Relaxed crystal structures

Tl2SeO4 (C2), relaxed in r2SCAN+rVV10:
{"group": "C2", "cell": {"a": 10.204, "b": 6.299, "c": 7.87, "beta": 90.86}, "sites": [["Tl", "2a", 0, 0, 0], ["Tl", "2b", 0, 0.0703, 0.5], ["Tl", "4c", 0.1699, 0.5223, 0.816], ["Se", "4c", 0.1595, 0.5327, 0.2998], ["O", "4c", 0.0643, 0.7447, 0.2888], ["O", "4c", 0.0842, 0.3433, 0.1884], ["O", "4c", 0.185, 0.4477, 0.4948], ["O", "4c", 0.1983, 0.09, 0.7883]]}

TlSeO3F (P-1), relaxed in r2SCAN+rVV10:
{"group": "P-1", "cell": {"a": 5.213, "b": 6.061, "c": 7.507, "alpha": 68.33, "beta": 71.28, "gamma": 95.49}, "sites": [["Tl", "2i", 0.3686, 0.6213, 0.2635], ["Se", "2i", 0.8751, 0.177, 0.2093], ["F", "2i", 0.9241, 0.8981, 0.3657], ["O", "2i", 0.6986, 0.2693, 0.3758], ["O", "2i", 0.1938, 0.339, 0.072], ["O", "2i", 0.7158, 0.0871, 0.0862]]}

Tl2SeO3 (C2/m), relaxed in r2SCAN+rVV10:
{"group": "C2/m", "cell": {"a": 12.021, "b": 5.84, "c": 7.246, "beta": 107.16}, "sites": [["Tl", "4i", 0.5237, 0, 0.2321], ["Tl", "4i", 0.8561, 0, 0.182], ["Se", "4i", 0.206, 0, 0.3255], ["O", "4i", 0.3516, 0, 0.4296], ["O", "8j", 0.1855, 0.2251, 0.1675]]}

Tl4(SeO3)(SeO4) (Cm), relaxed in r2SCAN+rVV10:
{"group": "Cm", "cell": {"a": 12.569, "b": 5.802, "c": 7.626, "beta": 114.5}, "sites": [["Tl", "2a", 0.524, 0, 0.232], ["Tl", "2a", 0.484, 0, 0.7664], ["Tl", "2a", 0.8564, 0, 0.1574], ["Tl", "2a", 0.1446, 0, 0.7254], ["Se", "2a", 0.2062, 0, 0.2432], ["Se", "2a", 0.7938, 0, 0.6649], ["O", "4b", 0.1743, 0.2331, 0.1053], ["O", "2a", 0.347, 0, 0.3874], ["O", "2a", 0.125, 0, 0.3658], ["O", "2a", 0.6459, 0, 0.5768], ["O", "4b", 0.8287, 0.228, 0.8205]]}

Tl4(SeO3)(SeO4) (Cm), relaxed in r2SCAN+rVV10:
{"group": "Cm", "cell": {"a": 11.237, "b": 5.888, "c": 7.382, "beta": 96.4}, "sites": [["Tl", "2a", 0, 0, 0], ["Tl", "2a", 0.0753, 0, 0.4916], ["Tl", "2a", 0.3623, 0, 0.7296], ["Tl", "2a", 0.7044, 0, 0.3719], ["Se", "2a", 0.3679, 0, 0.2393], ["Se", "2a", 0.6678, 0, 0.8495], ["O", "2a", 0.2335, 0, 0.1268], ["O", "2a", 0.4703, 0, 0.0967], ["O", "2a", 0.7832, 0, 0.7188], ["O", "4b", 0.0807, 0.2773, 0.7638], ["O", "4b", 0.3846, 0.2263, 0.3746]]}
